Relaxed point defects in CdCu2SiS4 (I-42m)

Each is one defect in a periodic cell, named by the atoms that it adds and removes. Nearby atoms may have rearranged, and its site needn't be the most stable one. Unless it was free, the lattice is the bulk crystal's, which may come from another functional.

Cu in place of one Cd atom (Cd5Cu13S24Si6, charge -1), relaxed in r2SCAN:
48
Lattice="2.7284 -8.1851 -5.1258 2.7284 8.1851 -5.1258 8.1851 -2.7284 5.1258" pbc="T T T"
Cu 5.504 -2.69 -7.743
Cu 8.154 -0.034 -7.71
Cu 5.421 2.701 -7.715
S 6.601 -4.294 -6.473
S 9.718 -1.201 -6.466
S 4.272 4.268 -6.456
S 4.268 -1.198 -6.446
S 6.648 1.199 -6.432
Cd 8.164 -2.753 -5.163
Si 5.399 -5.504 -5.145
Si 10.959 -0.051 -5.122
Si 5.451 0.001 -5.119
Cd 8.174 2.731 -5.076
S 12.211 -1.283 -3.918
S 4.171 6.76 -3.919
S 6.635 -6.657 -3.811
S 4.253 -4.275 -3.803
S 9.722 -4.258 -3.806
S 6.651 -1.198 -3.8
S 4.246 1.183 -3.79
S 9.764 1.171 -3.8
S 6.619 4.307 -3.786
Cu 8.186 -5.473 -2.585
Cu 5.453 -2.743 -2.566
Cu 10.971 -2.703 -2.618
Cu 8.208 -0.008 -2.572
Cu 5.456 2.727 -2.562
Cu 2.67 0.028 -2.525
Cu 10.882 2.749 -2.52
Cu 8.231 5.419 -2.541
S 9.38 -7.013 -1.348
S 6.991 -3.939 -1.326
S 9.402 -1.554 -1.341
S 3.924 -1.525 -1.337
S 7.044 1.573 -1.342
S 1.423 1.432 -1.212
S 9.486 4.021 -1.22
Cd 10.902 -5.471 -0.008
Si 2.689 -2.668 0.011
Si 8.192 -2.731 -0.011
Cd 5.47 0.032 -0.029
Cd 10.91 0.017 -0.002
Si 8.244 2.784 -0.009
Cu 10.905 5.456 -0.006
S 9.373 -3.925 1.317
S 6.991 -1.534 1.295
S 9.373 1.538 1.34
Cu 8.222 -0.045 2.584

Cu in place of one Cd atom (Cd5Cu13S24Si6, charge +1), relaxed in r2SCAN:
48
Lattice="2.7284 -8.1851 -5.1258 2.7284 8.1851 -5.1258 8.1851 -2.7284 5.1258" pbc="T T T"
Cu 5.511 -2.695 -7.728
Cu 8.148 -0.038 -7.701
Cu 5.398 2.678 -7.698
S 6.584 -4.3 -6.455
S 9.709 -1.217 -6.472
S 4.258 4.264 -6.452
S 4.275 -1.205 -6.441
S 6.649 1.201 -6.418
Cu 2.729 -8.178 -5.126
Si 5.39 -5.495 -5.109
Cd 8.152 -2.753 -5.144
Si 5.449 0.001 -5.102
Cd 2.722 2.73 -5.116
Cd 8.173 2.738 -5.063
S 12.207 -1.302 -3.922
S 4.152 6.762 -3.912
S 6.634 -6.66 -3.798
S 4.236 -4.276 -3.769
S 9.723 -4.253 -3.806
S 6.647 -1.199 -3.784
S 4.251 1.194 -3.764
S 9.767 1.162 -3.794
S 6.613 4.32 -3.764
Cu 8.196 -5.468 -2.564
Cu 10.98 -2.706 -2.593
Cu 8.206 -0.003 -2.562
Cu 5.442 -2.728 -2.538
Cu 2.672 0.037 -2.519
Cu 5.458 2.751 -2.534
Cu 10.89 2.756 -2.525
Cu 8.248 5.418 -2.509
S 9.405 -1.553 -1.352
S 9.391 -7.016 -1.35
S 6.982 -3.942 -1.326
S 3.915 -1.512 -1.321
S 7.051 1.581 -1.346
S 1.416 1.415 -1.197
S 9.503 4.021 -1.204
Si 8.222 -8.231 -0.012
Cd 10.907 -5.468 0.002
Si 2.688 -2.676 0.009
Si 8.195 -2.734 -0.018
Cd 5.484 0.04 -0.018
Si 8.242 2.771 0.009
S 9.374 -3.924 1.317
S 6.994 -1.541 1.298
S 9.377 1.523 1.355
Cu 8.228 -0.063 2.599

Cu in place of one Cd atom (Cd5Cu13S24Si6, atomic moments summing to 0.9 μB), relaxed in r2SCAN:
48
Lattice="2.7284 -8.1851 -5.1258 2.7284 8.1851 -5.1258 8.1851 -2.7284 5.1258" pbc="T T T"
Cu 5.508 -2.685 -7.748
Cu 8.151 -0.035 -7.72
Cu 5.398 2.676 -7.729
S 6.584 -4.304 -6.485
S 4.262 -1.203 -6.455
S 9.71 -1.22 -6.483
S 4.257 4.264 -6.468
S 6.637 1.193 -6.437
Cd 8.147 -2.761 -5.164
Si 5.395 -5.496 -5.13
Si 5.442 -0.008 -5.12
Cd 8.168 2.728 -5.084
S 12.195 -1.296 -3.943
S 4.168 6.757 -3.934
S 6.637 -6.663 -3.82
S 4.233 -4.282 -3.798
S 9.714 -4.259 -3.814
S 6.638 -1.21 -3.805
S 4.241 1.18 -3.788
S 9.754 1.158 -3.804
S 6.603 4.307 -3.783
Cu 8.186 -5.478 -2.582
Cu 5.444 -2.754 -2.569
Cu 10.966 -2.706 -2.617
Cu 8.191 -0.017 -2.582
Cu 5.451 2.723 -2.563
Cu 2.668 0.041 -2.524
Cu 10.874 2.754 -2.535
Cu 8.237 5.4 -2.537
S 9.384 -7.025 -1.362
S 9.394 -1.558 -1.358
S 3.919 -1.526 -1.352
S 7.044 1.572 -1.355
S 6.985 -3.945 -1.332
S 1.416 1.427 -1.206
S 9.488 4.011 -1.206
Si 8.211 -8.228 -0.022
Cd 10.893 -5.471 -0.012
Si 2.695 -2.683 -0.016
Si 8.19 -2.738 -0.022
Cd 5.474 0.025 -0.042
Cd 10.904 0 -0.012
Si 8.226 2.763 0.001
S 9.371 -3.923 1.313
S 6.987 -1.545 1.288
S 9.381 1.528 1.341
Cu 8.229 -0.061 2.573
Cu 8.183 -2.729 5.118

Cu in place of one Cd atom (Cd5Cu13S24Si6, atomic moments summing to 0.9 μB), relaxed in HSE06:
48
Lattice="2.7284 -8.1851 -5.1258 2.7284 8.1851 -5.1258 8.1851 -2.7284 5.1258" pbc="T T T"
Cu 5.508 -2.694 -7.76
Cu 8.14 -0.035 -7.727
Cu 5.41 2.665 -7.736
S 6.583 -4.305 -6.46
S 4.264 -1.205 -6.456
S 9.699 -1.211 -6.476
S 4.267 4.251 -6.47
S 6.635 1.184 -6.409
Cd 8.155 -2.763 -5.159
Si 5.402 -5.488 -5.119
Si 5.43 -0.016 -5.123
Cd 8.172 2.727 -5.09
S 12.178 -1.282 -3.97
S 4.174 6.741 -3.968
S 6.634 -6.65 -3.825
S 4.251 -4.278 -3.802
S 9.719 -4.269 -3.827
S 6.638 -1.199 -3.824
S 4.249 1.179 -3.803
S 9.77 1.161 -3.818
S 6.611 4.315 -3.794
Cu 8.184 -5.468 -2.577
Cu 5.448 -2.739 -2.558
Cu 10.96 -2.706 -2.623
Cu 8.199 -0.021 -2.59
Cu 5.448 2.726 -2.565
Cu 2.675 0.035 -2.526
Cu 10.874 2.759 -2.527
Cu 8.24 5.408 -2.532
S 7.044 1.57 -1.355
S 9.375 -7.012 -1.337
S 6.98 -3.944 -1.317
S 9.393 -1.558 -1.335
S 3.917 -1.531 -1.318
S 1.431 1.434 -1.193
S 9.472 4.001 -1.172
Si 8.192 -8.221 -0.042
Cd 10.902 -5.469 -0.012
Si 2.701 -2.709 -0.027
Si 8.185 -2.743 -0.027
Cd 5.478 0.03 -0.035
Cd 10.909 0 -0.011
Si 8.206 2.744 0.006
S 9.364 -3.919 1.298
S 7 -1.545 1.275
S 9.366 1.528 1.328
Cu 8.219 -0.056 2.587
Cu 8.184 -2.725 5.119

Cu in place of one Cd atom (Cd5Cu13S24Si6, charge -1), relaxed in HSE06:
48
Lattice="2.7284 -8.1851 -5.1258 2.7284 8.1851 -5.1258 8.1851 -2.7284 5.1258" pbc="T T T"
Cu 5.5 -2.708 -7.747
Cu 8.156 -0.027 -7.711
Cu 5.433 2.691 -7.72
S 9.717 -1.191 -6.451
S 4.285 4.262 -6.452
S 6.607 -4.293 -6.441
S 4.272 -1.202 -6.444
S 6.651 1.191 -6.407
Si 5.393 -5.508 -5.155
Cd 8.176 -2.751 -5.163
Si 5.443 -0.005 -5.126
Si 10.947 -0.05 -5.116
Cd 2.732 2.749 -5.128
Cd 8.181 2.733 -5.078
Si 5.408 5.502 -5.108
S 12.188 -1.271 -3.921
S 4.182 6.741 -3.918
S 6.633 -6.637 -3.825
S 4.273 -4.277 -3.813
S 9.73 -4.268 -3.835
S 6.645 -1.191 -3.821
S 4.26 1.181 -3.808
S 9.764 1.175 -3.814
S 6.624 4.312 -3.801
Cu 8.191 -5.464 -2.584
Cu 5.453 -2.733 -2.555
Cu 10.958 -2.709 -2.617
Cu 8.207 -0.013 -2.579
Cu 5.453 2.73 -2.561
Cu 2.687 0.022 -2.526
Cu 10.885 2.75 -2.517
Cu 8.227 5.426 -2.536
S 9.366 -7.008 -1.316
S 6.994 -3.933 -1.313
S 9.396 -1.552 -1.317
S 3.918 -1.538 -1.301
S 7.033 1.562 -1.337
S 1.435 1.442 -1.227
S 9.475 4.013 -1.208
Cu 10.91 -10.909 -0.001
Cd 10.909 -5.474 -0.007
Si 8.188 -2.73 -0.01
Cd 5.467 0.034 -0.023
Si 8.234 2.773 -0.03
S 9.369 -3.917 1.302
S 6.998 -1.534 1.284
S 9.36 1.544 1.311
Cu 8.211 -0.03 2.589

Cu in place of one Cd atom (Cd5Cu13S24Si6, charge +1), relaxed in HSE06:
48
Lattice="2.7284 -8.1851 -5.1258 2.7284 8.1851 -5.1258 8.1851 -2.7284 5.1258" pbc="T T T"
Cu 5.507 -2.691 -7.728
Cu 8.142 -0.019 -7.697
Cu 5.379 2.681 -7.719
S 9.704 -1.219 -6.474
S 6.58 -4.303 -6.443
S 4.264 -1.197 -6.435
S 6.626 1.211 -6.402
S 4.27 4.273 -6.43
Cu 2.734 -8.179 -5.118
Si 5.395 -5.483 -5.099
Cd 8.151 -2.765 -5.139
Si 5.44 -0.005 -5.105
Cd 2.73 2.727 -5.119
Cd 8.18 2.744 -5.078
S 12.19 -1.299 -3.953
S 4.172 6.751 -3.919
S 6.635 -6.653 -3.811
S 4.237 -4.274 -3.781
S 9.73 -4.263 -3.824
S 6.642 -1.2 -3.812
S 4.249 1.184 -3.776
S 9.769 1.161 -3.819
S 6.609 4.317 -3.769
Cu 8.195 -5.463 -2.555
Cu 10.969 -2.703 -2.601
Cu 8.201 -0.01 -2.577
Cu 5.447 -2.725 -2.537
Cu 2.676 0.045 -2.499
Cu 5.453 2.736 -2.539
Cu 10.897 2.752 -2.533
Cu 8.253 5.402 -2.496
S 9.388 -7.018 -1.334
S 6.994 -3.927 -1.307
S 3.92 -1.517 -1.298
S 9.403 -1.544 -1.338
S 7.054 1.573 -1.338
S 1.422 1.428 -1.175
S 9.501 4 -1.173
Si 8.211 -8.224 -0.03
Cd 10.907 -5.464 0.004
Si 2.702 -2.684 0.012
Si 8.203 -2.727 -0.016
Cd 5.487 0.038 -0.016
Si 8.228 2.746 0.013
S 9.379 -3.909 1.311
S 7.002 -1.544 1.292
S 9.383 1.524 1.34
Cu 8.231 -0.055 2.601
